Relaxed point defects in ThAl4C4 (I4)

Each is one defect in a periodic cell, named by the atoms that it adds and removes. Nearby atoms may have rearranged, and its site needn't be the most stable one. Unless it was free, the lattice is the bulk crystal's, which may come from another functional.

Th in place of one Al atom (Al31C32Th9, charge +1), loosely relaxed in r2SCAN:
72
Lattice="8.2261 0 -6.6654 0 -8.2261 -6.6654 0 8.2261 -6.6654" pbc="T T T"
Th 8.208 -0.03 -16.624
C 7.542 -2.131 -14.941
Al 5.619 -1.194 -14.942
C 6.141 0.716 -14.933
Al 7.038 2.624 -14.948
C 6.438 -4.951 -13.292
Al 6.739 -2.961 -13.292
C 4.872 -2.089 -13.295
Al 2.97 -1.5 -13.292
Th 8.194 0.1 -13.294
Al 5.218 1.458 -13.291
C 3.283 2.025 -13.293
C 6.117 3.367 -13.293
Al 6.731 5.252 -13.291
Th 8.196 8.012 -13.297
C 6.141 0.716 -11.651
C 6.084 -7.53 -11.586
Th 4.094 -4.134 -11.583
Al 1.191 -2.654 -11.606
C 7.542 -2.132 -11.644
Al 5.617 -1.193 -11.647
C 2.089 -0.766 -11.638
Al 2.59 1.149 -11.602
Al 7.038 2.625 -11.639
Th 4.153 4.152 -11.59
C 7.506 6.093 -11.627
Al 5.6 7.046 -11.597
Al 6.963 -5.731 -11.493
C 0.632 1.899 -11.369
C 3.359 -6.176 -9.952
Al 1.472 -5.29 -10.015
Al 6.772 -2.983 -9.975
C 4.881 -2.038 -9.987
Al 3.002 -1.434 -9.987
Th 8.206 -0.029 -9.961
Al 5.22 1.432 -10.007
C 3.36 2.053 -9.967
C 6.133 3.367 -9.993
C 2.07 4.846 -9.995
Al 5.221 -6.796 -9.912
C 6.131 -4.859 -9.925
C 2.068 -3.379 -9.926
Al 1.476 2.938 -9.901
Al 6.773 5.242 -9.945
C 4.881 6.188 -9.936
Al 3.002 6.791 -9.931
C 0.633 -6.327 -8.546
Al 6.965 2.495 -8.426
Al 2.589 -7.079 -8.318
Th 4.158 -4.074 -8.289
Al 1.272 -2.453 -8.303
C 7.505 -2.134 -8.292
Al 5.599 -1.179 -8.325
C 2.149 -0.66 -8.322
C 6.082 0.697 -8.333
Al 2.646 1.21 -8.291
Th 4.103 4.094 -8.292
Al 1.192 5.571 -8.316
C 2.089 7.459 -8.28
C 0.722 2.109 -8.241
Th 1.018 -5.028 -6.62
C 2.259 -3.116 -6.628
C 4.932 -1.956 -6.628
Al 3.07 -1.29 -6.627
Al 5.295 1.441 -6.626
C 3.415 2.075 -6.626
Al 1.485 2.972 -6.626
C 2.063 4.849 -6.628
Al 1.273 -2.452 -4.953
Al 2.644 1.209 -4.963
C 0.721 2.108 -5.011
C 2.149 -0.661 -4.932

Al in place of one Th atom (Al33C32Th7, charge -1), loosely relaxed in r2SCAN:
72
Lattice="8.2261 0 -6.6654 0 -8.2261 -6.6654 0 8.2261 -6.6654" pbc="T T T"
Al 8.191 -0.083 -19.006
C 7.476 -2.108 -14.968
Al 5.573 -1.158 -14.96
C 6.137 0.745 -14.963
Al 7.055 2.661 -14.957
C 6.173 -4.86 -13.31
Al 6.723 -2.961 -13.31
C 4.826 -2.012 -13.298
Al 2.901 -1.44 -13.318
Al 5.26 1.493 -13.31
C 3.359 2.023 -13.311
C 6.174 3.392 -13.299
Al 6.762 5.304 -13.324
Th 8.221 -0.002 -12.914
C 6.24 -7.532 -11.664
Al 7.071 -5.631 -11.668
Al 1.153 -2.616 -11.665
C 7.476 -2.119 -11.656
C 1.97 -0.709 -11.661
C 6.13 0.745 -11.657
Al 2.567 1.162 -11.667
C 7.504 6.178 -11.666
Al 5.621 7.057 -11.665
Al 5.593 -1.159 -11.632
C 0.717 2.056 -11.644
Al 7.057 2.634 -11.632
Th 4.119 -4.117 -11.517
Th 4.104 4.099 -11.512
Al 5.301 -6.749 -9.984
C 3.392 -6.217 -9.984
Al 1.488 -5.264 -10.004
C 6.177 -4.866 -9.992
C 2.039 -3.366 -9.989
Al 6.726 -2.968 -10.002
C 4.825 -2.013 -9.988
Al 2.915 -1.485 -9.985
Al 5.253 1.481 -10.003
C 3.357 2.007 -9.991
Al 1.491 2.932 -9.978
C 6.172 3.395 -9.983
C 2.05 4.834 -9.981
Al 6.729 5.301 -9.984
C 4.861 6.216 -9.989
Al 2.964 6.743 -10.002
Th 0.006 0.025 -9.515
Th 8.219 -0.003 -9.484
C 0.748 -6.081 -8.354
C 7.469 -2.147 -8.35
C 6.093 0.75 -8.353
Al 2.607 -7.068 -8.294
Al 1.155 -2.655 -8.296
Al 5.601 -1.161 -8.297
C 2.083 -0.743 -8.299
Al 2.658 1.159 -8.291
C 0.741 2.115 -8.296
Al 7.056 2.619 -8.299
Al 1.163 5.605 -8.297
C 2.123 7.473 -8.349
Th 4.092 -4.12 -8.176
Th 4.111 4.119 -8.172
Al 1.436 -5.313 -6.651
C 4.852 -2.03 -6.65
Al 5.318 1.437 -6.656
C 2.035 -3.397 -6.638
Al 2.954 -1.499 -6.645
C 3.396 2.013 -6.629
Al 1.5 2.96 -6.641
C 2.051 4.857 -6.646
Al 1.16 -2.638 -4.966
C 2.088 -0.748 -4.992
Al 2.625 1.156 -4.965
C 0.742 2.116 -4.993
